Relaxed structures: P42/mnm TiO2(110) on P42/mnm NiF2(110)

1 cell of TiO2(110) on 1 of NiF2(110), with [001] along [001]; the film is strained by +3.4% and +0.7% in the plane and −0.9% along its normal. The learned potential PET-MAD placed the film on the substrate, for up to three pairs of terminations. DFT then relaxed up to 6 Å on each side of the interface, with the rest of the substrate held and the rest of the film rigid, and the same atoms of each slab alone.

The interface (24 F, 12 Ni, 24 O and 12 Ti atoms), relaxed in r2SCAN+rVV10:
72
Lattice="3.0578 0 0 0 6.5315 0 0 0 51.2" pbc="T T F"
F 3.057 0.001 6.55
Ni 1.528 -0.001 7.689
F 1.528 2.036 7.735
F 1.528 4.495 7.731
Ni 3.057 3.266 7.942
F 0.001 6.53 9.092
F 0 3.268 9.847
F 1.53 1.293 11.093
Ni 1.529 3.265 11.138
F 1.53 5.236 11.099
Ni 0.001 6.53 11.063
F 0 3.266 12.382
F 0 0 13.071
Ni 1.529 0 14.36
F 1.529 1.977 14.36
Ni 0 3.266 14.36
F 1.529 4.554 14.36
F 0 0 15.648
F 0 3.266 16.337
Ni 0 0 17.625
F 1.529 1.288 17.625
Ni 1.529 3.266 17.625
F 1.529 5.243 17.625
F 0 3.266 18.914
F 0 0 19.603
F 1.528 1.976 20.885
Ni 3.057 3.264 20.881
F 1.528 4.551 20.885
Ni 1.528 6.529 20.899
F 3.056 6.525 22.188
F 3.055 3.259 22.852
F 1.523 1.292 24.117
Ni 1.527 3.257 24.124
F 1.523 5.223 24.12
Ni 3.05 6.523 24.186
F 0 3.253 25.431
O 3.043 6.522 26.152
Ti 1.424 6.512 27.303
O 1.522 1.994 27.361
O 1.526 4.518 27.351
Ti 2.915 3.249 27.477
O 0.024 6.523 28.655
O 3.051 3.274 29.339
Ti 3.015 0.116 30.548
O 1.525 1.278 30.589
Ti 1.522 3.405 30.634
O 1.542 5.246 30.6
O 0 3.27 31.83
O 3.057 0.004 32.543
Ti 1.529 0.005 33.793
O 1.528 2.001 33.792
Ti 0 3.271 33.794
O 1.529 4.541 33.795
O 0 0.004 35.044
O 3.057 3.27 35.756
Ti 0 0.005 37.007
O 1.529 1.275 37.009
Ti 1.529 3.271 37.007
O 1.528 5.267 37.006
O 0 3.27 38.258
O 3.057 0.004 38.97
Ti 1.521 0.166 40.112
O 1.524 1.969 40.21
O 1.53 4.568 40.235
Ti 0.011 3.411 40.318
O 0.012 0.019 41.465
O 3.04 3.255 42.148
Ti 0.032 6.528 43.25
O 1.557 5.304 43.544
O 1.559 1.212 43.558
Ti 1.628 3.26 43.629
O 0.046 3.262 44.65

The strained slab of P42/mnm TiO2(110) alone (24 O and 12 Ti atoms), relaxed in r2SCAN+rVV10:
36
Lattice="3.0578 0 0 0 6.5315 0 0 0 32" pbc="T T F"
O 3.008 6.527 6.755
O 1.492 4.477 7.84
Ti 1.434 6.519 7.774
O 1.493 2.037 7.854
Ti 3.047 3.257 8.141
O 0.013 6.522 9.258
O 3.051 3.278 9.931
Ti 3.049 0.133 11.087
O 1.527 1.296 11.176
O 1.531 5.23 11.198
Ti 1.528 3.415 11.283
O 0.001 3.267 12.432
O 0 0.001 13.144
Ti 1.529 0.002 14.395
O 1.529 1.997 14.393
Ti 0.001 3.267 14.395
O 1.53 4.537 14.396
O 0.001 0.001 15.646
O 0 3.267 16.358
Ti 0.001 0.002 17.609
O 1.53 1.271 17.61
Ti 1.529 3.267 17.608
O 1.529 5.263 17.607
O 0.001 3.267 18.859
O 0 0.001 19.571
Ti 1.521 0.162 20.713
O 1.525 1.965 20.811
O 1.531 4.564 20.836
Ti 0.012 3.408 20.919
O 0.013 0.015 22.066
O 3.041 3.252 22.75
Ti 0.033 6.524 23.851
O 1.558 5.3 24.145
O 1.559 1.208 24.159
Ti 1.629 3.257 24.23
O 0.047 3.259 25.252
